Relaxed structures from a DFT study of Co on Ag's site in Ag (Fm-3m)

They can include metastable forms and reference structures, such as a clean host or a free molecule. Learned potentials proposed many of the starting structures, and made any amorphous part.

A periodic cell (Ag215Co, net moment 2 μB), relaxed in r2SCAN:
216
Lattice="0 12.314 12.314 12.314 0 12.314 12.314 12.314 0" pbc="T T T"
Co 0 0 0
Ag 2.023 2.023 0
Ag 4.096 4.096 0
Ag 6.157 6.157 0
Ag 8.218 8.218 0
Ag 10.291 10.291 0
Ag 2.023 0 2.023
Ag 0 2.023 2.023
Ag 4.098 2.048 2.048
Ag 2.048 4.098 2.048
Ag 10.266 8.216 2.048
Ag 8.216 10.266 2.048
Ag 12.314 10.291 2.023
Ag 10.291 12.314 2.023
Ag 6.155 4.104 2.051
Ag 4.104 6.155 2.051
Ag 8.21 6.159 2.051
Ag 6.159 8.21 2.051
Ag 4.096 0 4.096
Ag 2.048 2.048 4.098
Ag 6.155 2.051 4.104
Ag 0 4.096 4.096
Ag 4.102 4.102 4.102
Ag 8.209 4.105 4.105
Ag 2.051 6.155 4.104
Ag 6.157 6.157 4.104
Ag 10.263 6.159 4.104
Ag 4.105 8.209 4.105
Ag 8.212 8.212 4.102
Ag 12.314 8.218 4.096
Ag 6.159 10.263 4.104
Ag 10.266 10.266 4.098
Ag 14.362 10.266 4.098
Ag 8.218 12.314 4.096
Ag 12.314 12.314 4.106
Ag 10.266 14.362 4.098
Ag 6.157 0 6.157
Ag 4.104 2.051 6.155
Ag 8.21 2.051 6.159
Ag 2.051 4.104 6.155
Ag 6.157 4.104 6.157
Ag 10.263 4.104 6.159
Ag 0 6.157 6.157
Ag 4.104 6.157 6.157
Ag 8.21 6.157 6.157
Ag 12.314 6.157 6.157
Ag 2.051 8.21 6.159
Ag 6.157 8.21 6.157
Ag 10.263 8.21 6.155
Ag 14.365 8.21 6.155
Ag 4.104 10.263 6.159
Ag 8.21 10.263 6.155
Ag 12.314 10.262 6.157
Ag 16.418 10.263 6.155
Ag 6.157 12.314 6.157
Ag 10.262 12.314 6.157
Ag 14.366 12.314 6.157
Ag 8.21 14.365 6.155
Ag 12.314 14.366 6.157
Ag 10.263 16.418 6.155
Ag 8.218 0 8.218
Ag 10.266 2.048 8.216
Ag 6.159 2.051 8.21
Ag 4.105 4.105 8.209
Ag 8.212 4.102 8.212
Ag 12.314 4.096 8.218
Ag 2.051 6.159 8.21
Ag 6.157 6.157 8.21
Ag 10.263 6.155 8.21
Ag 14.365 6.155 8.21
Ag 0 8.218 8.218
Ag 4.102 8.212 8.212
Ag 8.209 8.209 8.209
Ag 12.314 8.209 8.209
Ag 16.419 8.209 8.209
Ag 2.048 10.266 8.216
Ag 6.155 10.263 8.21
Ag 10.261 10.261 8.209
Ag 14.367 10.261 8.209
Ag 18.473 10.263 8.21
Ag 4.096 12.314 8.218
Ag 8.209 12.314 8.209
Ag 12.314 12.314 8.209
Ag 16.419 12.314 8.209
Ag 6.155 14.365 8.21
Ag 10.261 14.367 8.209
Ag 14.367 14.367 8.209
Ag 8.209 16.419 8.209
Ag 12.314 16.419 8.209
Ag 10.263 18.473 8.21
Ag 10.291 0 10.291
Ag 8.216 2.048 10.266
Ag 12.314 2.023 10.291
Ag 6.159 4.104 10.263
Ag 10.266 4.098 10.266
Ag 14.362 4.098 10.266
Ag 4.104 6.159 10.263
Ag 8.21 6.155 10.263
Ag 12.314 6.157 10.262
Ag 16.418 6.155 10.263
Ag 2.048 8.216 10.266
Ag 6.155 8.21 10.263
Ag 10.261 8.209 10.261
Ag 14.367 8.209 10.261
Ag 18.473 8.21 10.263
Ag 0 10.291 10.291
Ag 4.098 10.266 10.266
Ag 8.209 10.261 10.261
Ag 12.314 10.261 10.261
Ag 16.419 10.261 10.261
Ag 20.53 10.266 10.266
Ag 2.023 12.314 10.291
Ag 6.157 12.314 10.262
Ag 10.261 12.314 10.261
Ag 14.367 12.314 10.261
Ag 18.471 12.314 10.262
Ag 4.098 14.362 10.266
Ag 8.209 14.367 10.261
Ag 12.314 14.367 10.261
Ag 16.419 14.367 10.261
Ag 6.155 16.418 10.263
Ag 10.261 16.419 10.261
Ag 14.367 16.419 10.261
Ag 8.21 18.473 10.263
Ag 12.314 18.471 10.262
Ag 10.266 20.53 10.266
Ag 10.291 2.023 12.314
Ag 8.218 4.096 12.314
Ag 12.314 4.106 12.314
Ag 6.157 6.157 12.314
Ag 10.262 6.157 12.314
Ag 14.366 6.157 12.314
Ag 4.096 8.218 12.314
Ag 8.209 8.209 12.314
Ag 12.314 8.209 12.314
Ag 16.419 8.209 12.314
Ag 2.023 10.291 12.314
Ag 6.157 10.262 12.314
Ag 10.261 10.261 12.314
Ag 14.367 10.261 12.314
Ag 18.471 10.262 12.314
Ag 4.106 12.314 12.314
Ag 8.209 12.314 12.314
Ag 12.314 12.314 12.314
Ag 16.419 12.314 12.314
Ag 20.522 12.314 12.314
Ag 6.157 14.366 12.314
Ag 10.261 14.367 12.314
Ag 14.367 14.367 12.314
Ag 18.471 14.366 12.314
Ag 8.209 16.419 12.314
Ag 12.314 16.419 12.314
Ag 16.419 16.419 12.314
Ag 10.262 18.471 12.314
Ag 14.366 18.471 12.314
Ag 12.314 20.522 12.314
Ag 10.266 4.098 14.362
Ag 8.21 6.155 14.365
Ag 12.314 6.157 14.366
Ag 6.155 8.21 14.365
Ag 10.261 8.209 14.367
Ag 14.367 8.209 14.367
Ag 4.098 10.266 14.362
Ag 8.209 10.261 14.367
Ag 12.314 10.261 14.367
Ag 16.419 10.261 14.367
Ag 6.157 12.314 14.366
Ag 10.261 12.314 14.367
Ag 14.367 12.314 14.367
Ag 18.471 12.314 14.366
Ag 8.209 14.367 14.367
Ag 12.314 14.367 14.367
Ag 16.419 14.367 14.367
Ag 20.53 14.362 14.362
Ag 10.261 16.419 14.367
Ag 14.367 16.419 14.367
Ag 18.473 16.418 14.365
Ag 12.314 18.471 14.366
Ag 16.418 18.473 14.365
Ag 14.362 20.53 14.362
Ag 10.263 6.155 16.418
Ag 8.209 8.209 16.419
Ag 12.314 8.209 16.419
Ag 6.155 10.263 16.418
Ag 10.261 10.261 16.419
Ag 14.367 10.261 16.419
Ag 8.209 12.314 16.419
Ag 12.314 12.314 16.419
Ag 16.419 12.314 16.419
Ag 10.261 14.367 16.419
Ag 14.367 14.367 16.419
Ag 18.473 14.365 16.418
Ag 12.314 16.419 16.419
Ag 16.419 16.419 16.419
Ag 20.526 16.416 16.416
Ag 14.365 18.473 16.418
Ag 18.471 18.471 16.418
Ag 16.416 20.526 16.416
Ag 10.263 8.21 18.473
Ag 8.21 10.263 18.473
Ag 12.314 10.262 18.471
Ag 10.262 12.314 18.471
Ag 14.366 12.314 18.471
Ag 12.314 14.366 18.471
Ag 16.418 14.365 18.473
Ag 14.365 16.418 18.473
Ag 18.471 16.418 18.471
Ag 16.418 18.471 18.471
Ag 20.524 18.471 18.471
Ag 18.471 20.524 18.471
Ag 10.266 10.266 20.53
Ag 12.314 12.314 20.522
Ag 14.362 14.362 20.53
Ag 16.416 16.416 20.526
Ag 18.471 18.471 20.524
Ag 20.526 20.526 20.526
